Relaxed structures: Pm-3m HfIr3(100) on Pnma NiGe(001)

6 cells of HfIr3(100) on 5 of NiGe(001), with [012] along [120]; the film is strained by +0.9% and −2.4% in the plane and +0.7% along its normal. The learned potential PET-MAD placed the film on the substrate, for up to three pairs of terminations. DFT then relaxed up to 6 Å on each side of the interface, with the rest of the substrate held and the rest of the film rigid, and the same atoms of each slab alone.

The interface (40 Ge, 18 Hf, 54 Ir and 40 Ni atoms), relaxed in r2SCAN+rVV10:
152
Lattice="-6.8514 5.3152 0 -3.4257 -10.6304 0 0 0 35.84" pbc="T T F"
Ge -9.416 -3.696 7.008
Ge -5.99 -3.696 7.008
Ge -2.564 -3.696 7.008
Ge -5.99 1.619 7.008
Ge -2.564 1.619 7.008
Ni -7.705 -5.191 7.558
Ni -4.279 -5.191 7.558
Ni -7.705 0.124 7.558
Ni -4.279 0.124 7.558
Ni -0.854 0.124 7.558
Ni -4.279 -7.92 8.138
Ni -7.705 -2.604 8.138
Ni -4.279 -2.604 8.138
Ni -0.854 -2.604 8.138
Ni -4.279 2.711 8.138
Ge -5.992 -6.343 8.66
Ge -2.566 -6.343 8.66
Ge -5.992 -1.028 8.66
Ge -2.566 -1.028 8.66
Ge -5.992 4.287 8.66
Ge -4.279 -9.579 9.766
Ge -7.705 -4.264 9.766
Ge -4.279 -4.264 9.766
Ge -7.705 1.052 9.766
Ge -4.279 1.052 9.766
Ni -5.994 -7.984 10.337
Ni -9.419 -2.668 10.337
Ni -5.994 -2.668 10.337
Ni -2.568 -2.668 10.337
Ni -5.994 2.647 10.337
Ni -9.418 -5.35 10.986
Ni -5.992 -5.35 10.986
Ni -2.567 -5.35 10.986
Ni -5.992 -0.034 10.986
Ni -2.567 -0.034 10.986
Ge -7.707 -6.953 11.618
Ge -4.281 -6.953 11.618
Ge -7.707 -1.638 11.618
Ge -4.281 -1.638 11.618
Ge -0.856 -1.638 11.618
Ge -9.293 -3.714 12.628
Ge -5.98 -3.722 12.625
Ge -2.646 -3.685 12.616
Ge -2.484 1.59 12.64
Ge -6.058 1.683 12.572
Ni -7.737 0.061 13.249
Ni -4.385 0.093 13.194
Ni -4.288 -5.334 13.335
Ni -0.671 -0.019 13.266
Ni -7.632 -5.371 13.355
Ni -0.933 -2.567 13.792
Ni -4.261 2.7 13.759
Ni -4.149 -8.017 13.877
Ni -4.359 -2.596 13.901
Ni -7.612 -2.689 13.962
Ge -2.609 -0.917 14.328
Ge -2.511 -6.348 14.566
Ge -6.073 -0.931 14.599
Ge -5.923 -6.551 14.677
Ge -5.904 3.976 14.861
Ge -3.988 -9.834 15.487
Ge -4.68 1.174 15.471
Ge -7.409 -4.409 15.618
Ge -4.272 -4.348 15.631
Ge -7.822 1.473 15.654
Ni -9.283 -2.876 15.97
Ni -3.043 -2.37 16.081
Ni -5.752 -2.572 16.176
Ni -5.016 -7.949 16.3
Ni -2.618 0.221 16.362
Ni -9.085 -5.342 16.912
Ni -6.466 0.145 16.938
Ni -5.903 -5.606 16.979
Ni -5.922 2.729 17.03
Ni -2.494 -4.449 17.234
Ge -3.44 -6.663 17.425
Ge -1.378 -1.53 17.448
Ge -4.337 -0.872 17.405
Ge -7.607 -2.395 17.524
Ge -3.446 2.177 17.517
Ir -7.677 -6.685 18.909
Ir -9.404 -3.372 18.902
Ir -3.322 -2.517 18.944
Ir -5.07 -7.711 19.008
Ir -4.272 -5.018 19.017
Ir -6.737 -4.217 19.012
Ir -8.469 -0.634 19.043
Ir -2.497 0.251 18.997
Ir -5.118 1.104 19.02
Ir -7.611 1.916 18.956
Ir -5.935 -1.523 19.068
Ir -6.751 4.69 19.071
Ir -4.224 -9.499 20.933
Ir -4.197 -0.642 20.942
Ir -5.926 2.909 20.935
Hf -3.362 -6.833 20.973
Ir -5.942 -5.977 20.966
Hf -8.481 -5.036 21.02
Ir -2.5 -4.193 20.982
Hf -5.078 -3.295 21.001
Ir -7.662 -2.427 20.959
Hf -1.663 -1.571 20.97
Hf -6.781 0.235 21.041
Hf -3.373 2.031 20.982
Ir -5.079 -7.736 22.946
Ir -2.501 0.243 22.942
Ir -6.794 4.669 22.942
Ir -7.65 -6.85 22.953
Ir -4.221 -5.08 22.953
Ir -6.787 -4.197 22.965
Ir -9.361 -3.295 22.958
Ir -3.357 -2.415 22.956
Ir -5.931 -1.538 22.955
Ir -8.507 -0.646 22.961
Ir -5.066 1.13 22.952
Ir -7.634 2.025 22.955
Hf -3.362 -6.846 24.909
Hf -8.501 -5.074 24.909
Hf -5.075 -3.302 24.909
Hf -1.649 -1.53 24.909
Hf -6.788 0.242 24.909
Hf -3.362 2.013 24.909
Ir -4.218 -9.505 24.95
Ir -5.93 -5.962 24.95
Ir -2.505 -4.19 24.95
Ir -7.643 -2.418 24.95
Ir -4.218 -0.646 24.95
Ir -5.93 2.897 24.95
Ir -5.072 -7.734 26.923
Ir -7.639 -6.848 26.933
Ir -4.213 -5.077 26.933
Ir -6.785 -4.191 26.923
Ir -9.352 -3.305 26.933
Ir -3.359 -2.419 26.923
Ir -5.926 -1.533 26.933
Ir -8.498 -0.647 26.923
Ir -2.501 0.239 26.933
Ir -5.072 1.124 26.923
Ir -7.639 2.01 26.933
Ir -6.785 4.668 26.923
Ir -4.215 -9.508 28.852
Hf -3.36 -6.847 28.864
Ir -5.928 -5.965 28.852
Hf -8.499 -5.075 28.864
Ir -2.502 -4.193 28.852
Hf -5.073 -3.304 28.864
Ir -7.641 -2.421 28.852
Hf -1.647 -1.532 28.864
Ir -4.215 -0.649 28.852
Hf -6.786 0.24 28.864
Hf -3.36 2.011 28.864
Ir -5.928 2.894 28.852

The strained slab of Pm-3m HfIr3(100) alone (18 Hf and 54 Ir atoms), relaxed in r2SCAN+rVV10:
72
Lattice="-6.8514 5.3152 0 -3.4257 -10.6304 0 0 0 23.04" pbc="T T F"
Ir -5.068 -7.717 6.615
Ir -7.637 -6.831 6.616
Ir -4.211 -5.059 6.616
Ir -6.78 -4.173 6.615
Ir -9.349 -3.288 6.616
Ir -3.355 -2.401 6.615
Ir -5.924 -1.516 6.616
Ir -8.493 -0.63 6.615
Ir -2.498 0.256 6.616
Ir -5.067 1.142 6.615
Ir -7.637 2.028 6.616
Ir -6.78 4.685 6.615
Ir -4.211 -9.489 8.516
Hf -3.355 -6.831 8.52
Ir -5.924 -5.945 8.516
Hf -8.493 -5.059 8.52
Ir -2.498 -4.173 8.516
Hf -5.067 -3.287 8.52
Ir -7.637 -2.401 8.516
Hf -1.642 -1.515 8.52
Ir -4.211 -0.63 8.516
Hf -6.78 0.256 8.52
Hf -3.355 2.028 8.52
Ir -5.924 2.914 8.516
Ir -5.068 -7.716 10.506
Ir -7.637 -6.83 10.502
Ir -4.212 -5.059 10.502
Ir -6.781 -4.173 10.506
Ir -9.35 -3.287 10.502
Ir -3.355 -2.401 10.506
Ir -5.925 -1.515 10.502
Ir -8.493 -0.629 10.506
Ir -2.499 0.256 10.502
Ir -5.068 1.142 10.506
Ir -7.637 2.028 10.502
Ir -6.78 4.686 10.506
Ir -4.212 -9.489 12.495
Hf -3.356 -6.829 12.454
Ir -5.924 -5.945 12.495
Hf -8.495 -5.057 12.454
Ir -2.499 -4.173 12.495
Hf -5.069 -3.285 12.454
Ir -7.637 -2.402 12.495
Hf -1.643 -1.514 12.454
Ir -4.212 -0.63 12.495
Hf -6.782 0.258 12.454
Hf -3.356 2.03 12.454
Ir -5.924 2.914 12.495
Ir -5.066 -7.718 14.468
Ir -7.633 -6.832 14.478
Ir -4.207 -5.06 14.478
Ir -6.779 -4.174 14.468
Ir -9.346 -3.288 14.478
Ir -3.353 -2.402 14.468
Ir -5.92 -1.517 14.478
Ir -8.492 -0.631 14.468
Ir -2.494 0.255 14.478
Ir -5.066 1.141 14.468
Ir -7.633 2.027 14.478
Ir -6.779 4.685 14.468
Ir -4.209 -9.492 16.397
Hf -3.354 -6.831 16.41
Ir -5.922 -5.948 16.397
Hf -8.493 -5.059 16.41
Ir -2.496 -4.176 16.397
Hf -5.067 -3.287 16.41
Ir -7.635 -2.405 16.397
Hf -1.641 -1.515 16.41
Ir -4.209 -0.633 16.397
Hf -6.78 0.256 16.41
Hf -3.354 2.028 16.41
Ir -5.922 2.911 16.397

The interface (40 Ge, 18 Hf, 54 Ir and 40 Ni atoms), relaxed in r2SCAN+rVV10:
152
Lattice="-6.8514 5.3152 0 -3.4257 -10.6304 0 0 0 35.84" pbc="T T F"
Ge -9.416 -3.696 6.952
Ge -5.99 -3.696 6.952
Ge -2.564 -3.696 6.952
Ge -5.99 1.619 6.952
Ge -2.564 1.619 6.952
Ni -7.705 -5.191 7.503
Ni -4.279 -5.191 7.503
Ni -7.705 0.124 7.503
Ni -4.279 0.124 7.503
Ni -0.854 0.124 7.503
Ni -4.279 -7.92 8.082
Ni -7.705 -2.604 8.082
Ni -4.279 -2.604 8.082
Ni -0.854 -2.604 8.082
Ni -4.279 2.711 8.082
Ge -5.992 -6.343 8.605
Ge -2.566 -6.343 8.605
Ge -5.992 -1.028 8.605
Ge -2.566 -1.028 8.605
Ge -5.992 4.287 8.605
Ge -4.279 -9.579 9.71
Ge -7.705 -4.264 9.71
Ge -4.279 -4.264 9.71
Ge -7.705 1.052 9.71
Ge -4.279 1.052 9.71
Ni -5.994 -7.984 10.281
Ni -9.419 -2.668 10.281
Ni -5.994 -2.668 10.281
Ni -2.568 -2.668 10.281
Ni -5.994 2.647 10.281
Ni -9.418 -5.35 10.93
Ni -5.992 -5.35 10.93
Ni -2.567 -5.35 10.93
Ni -5.992 -0.034 10.93
Ni -2.567 -0.034 10.93
Ge -7.707 -6.953 11.563
Ge -4.281 -6.953 11.563
Ge -7.707 -1.638 11.563
Ge -4.281 -1.638 11.563
Ge -0.856 -1.638 11.563
Ge -5.924 -3.712 12.55
Ge -2.565 -3.656 12.549
Ge -2.593 1.622 12.533
Ge -6.022 1.657 12.549
Ge -9.388 -3.717 12.569
Ni -7.63 -5.303 13.19
Ni -4.155 -5.319 13.25
Ni -7.73 0.013 13.234
Ni -4.337 0.025 13.221
Ni -0.929 0.042 13.233
Ni -4.287 -7.952 13.73
Ni -7.64 -2.728 13.843
Ni -0.909 -2.558 13.791
Ni -4.257 2.712 13.771
Ni -4.261 -2.658 13.862
Ge -6.024 -1.107 14.444
Ge -5.97 4.35 14.386
Ge -2.499 -6.488 14.532
Ge -5.908 -6.348 14.509
Ge -2.636 -1.022 14.662
Ge -4.553 1.102 15.393
Ge -4.093 -9.476 15.475
Ge -7.447 -4.476 15.518
Ge -7.728 1.011 15.451
Ge -4.031 -4.248 15.594
Ni -6.038 -8.116 15.969
Ni -5.95 -2.792 16.082
Ni -6.704 3.031 16.091
Ni -8.884 -2.737 16.227
Ni -9.228 -5.284 16.695
Ni -2.548 -5.588 16.86
Ni -5.625 -5.374 16.898
Ge -4.146 -7.337 17.047
Ge -4.602 3.276 17.031
Ge -4.043 -1.989 17.125
Ni -3.351 0.275 17.139
Ni -1.952 -3.174 17.192
Ge -7.184 -1.212 17.233
Ni -6.07 0.95 17.189
Ge -1.157 -0.685 17.291
Ir -6.179 -3.13 18.892
Hf -7.098 -5.747 19.131
Ir -9.689 -4.987 19.124
Hf -3.634 -4.08 19.109
Hf -8.841 -2.372 19.118
Ir -7.916 0.339 19.076
Ir -4.446 2.093 19.116
Hf -6.974 2.907 19.148
Ir -4.519 -6.659 19.234
Ir -2.711 -1.416 19.155
Hf -5.289 -0.497 19.232
Hf -1.903 1.329 19.166
Ir -7.909 -4.055 21.045
Ir -7.062 -1.429 21.047
Ir -3.629 -8.488 21.101
Ir -6.205 -7.587 21.079
Ir -2.766 -5.827 21.064
Ir -5.356 -4.893 21.079
Ir -1.9 -3.2 21.068
Ir -4.478 -2.31 21.073
Ir -1.047 -0.532 21.099
Ir -3.592 0.359 21.099
Ir -6.181 1.234 21.099
Ir -5.329 3.91 21.074
Ir -4.485 -6.715 23.085
Hf -7.049 -5.827 23.071
Ir -9.613 -4.949 23.079
Hf -3.627 -4.064 23.071
Ir -6.201 -3.167 23.075
Hf -8.762 -2.287 23.07
Ir -2.768 -1.42 23.074
Hf -5.337 -0.532 23.069
Ir -7.906 0.358 23.073
Hf -1.909 1.251 23.078
Ir -4.478 2.141 23.09
Hf -7.049 3.024 23.072
Ir -3.625 -8.492 25.045
Ir -6.193 -7.605 25.05
Ir -2.767 -5.833 25.05
Ir -5.338 -4.949 25.045
Ir -7.906 -4.062 25.05
Ir -1.912 -3.177 25.045
Ir -4.48 -2.29 25.05
Ir -7.051 -1.405 25.045
Ir -1.054 -0.518 25.05
Ir -3.625 0.366 25.045
Ir -6.193 1.254 25.05
Ir -5.338 3.91 25.045
Ir -4.482 -6.72 27.042
Hf -7.052 -5.831 27
Ir -9.621 -4.948 27.042
Hf -3.626 -4.06 27
Ir -6.195 -3.176 27.042
Hf -8.765 -2.288 27
Ir -2.769 -1.405 27.042
Hf -5.339 -0.516 27
Ir -7.908 0.367 27.042
Hf -1.913 1.256 27
Ir -4.482 2.139 27.042
Hf -7.052 3.027 27
Ir -3.622 -8.496 28.91
Ir -6.192 -7.607 28.915
Ir -2.766 -5.835 28.915
Ir -5.335 -4.953 28.91
Ir -7.905 -4.063 28.915
Ir -1.91 -3.181 28.91
Ir -4.479 -2.292 28.915
Ir -7.048 -1.41 28.91
Ir -1.053 -0.52 28.915
Ir -3.622 0.362 28.91
Ir -6.192 1.252 28.915
Ir -5.335 3.906 28.91

The strained slab of Pm-3m HfIr3(100) alone (18 Hf and 54 Ir atoms), relaxed in r2SCAN+rVV10:
72
Lattice="-6.8514 5.3152 0 -3.4257 -10.6304 0 0 0 23.04" pbc="T T F"
Ir -4.484 -6.695 6.657
Hf -7.054 -5.807 6.654
Ir -9.623 -4.923 6.657
Hf -3.628 -4.036 6.654
Ir -6.197 -3.151 6.657
Hf -8.767 -2.264 6.654
Ir -2.772 -1.379 6.657
Hf -5.341 -0.492 6.654
Ir -7.91 0.392 6.657
Hf -1.915 1.28 6.654
Ir -4.484 2.164 6.657
Hf -7.054 3.051 6.654
Ir -3.628 -8.466 8.578
Ir -6.197 -7.58 8.578
Ir -2.772 -5.808 8.578
Ir -5.34 -4.922 8.578
Ir -7.91 -4.037 8.578
Ir -1.915 -3.15 8.578
Ir -4.485 -2.265 8.578
Ir -7.053 -1.379 8.578
Ir -1.059 -0.493 8.578
Ir -3.628 0.393 8.578
Ir -6.197 1.279 8.578
Ir -5.34 3.937 8.578
Ir -4.484 -6.694 10.562
Hf -7.054 -5.808 10.574
Ir -9.623 -4.922 10.562
Hf -3.628 -4.036 10.574
Ir -6.197 -3.15 10.562
Hf -8.767 -2.264 10.574
Ir -2.771 -1.379 10.562
Hf -5.341 -0.492 10.574
Ir -7.91 0.393 10.562
Hf -1.915 1.279 10.574
Ir -4.484 2.165 10.562
Hf -7.054 3.051 10.574
Ir -3.629 -8.466 12.538
Ir -6.197 -7.578 12.543
Ir -2.771 -5.807 12.543
Ir -5.342 -4.922 12.538
Ir -7.91 -4.035 12.543
Ir -1.916 -3.151 12.538
Ir -4.484 -2.263 12.543
Ir -7.054 -1.379 12.538
Ir -1.058 -0.492 12.543
Ir -3.629 0.393 12.538
Ir -6.197 1.28 12.543
Ir -5.342 3.936 12.538
Ir -4.486 -6.693 14.535
Hf -7.056 -5.805 14.494
Ir -9.625 -4.922 14.535
Hf -3.63 -4.033 14.494
Ir -6.199 -3.15 14.535
Hf -8.768 -2.261 14.494
Ir -2.773 -1.378 14.535
Hf -5.343 -0.49 14.494
Ir -7.912 0.394 14.535
Hf -1.917 1.282 14.494
Ir -4.486 2.166 14.535
Hf -7.056 3.054 14.494
Ir -3.626 -8.47 16.404
Ir -6.195 -7.58 16.409
Ir -2.77 -5.809 16.409
Ir -5.339 -4.926 16.404
Ir -7.908 -4.037 16.409
Ir -1.913 -3.155 16.404
Ir -4.483 -2.265 16.409
Ir -7.052 -1.383 16.404
Ir -1.057 -0.493 16.409
Ir -3.626 0.389 16.404
Ir -6.195 1.278 16.409
Ir -5.339 3.932 16.404
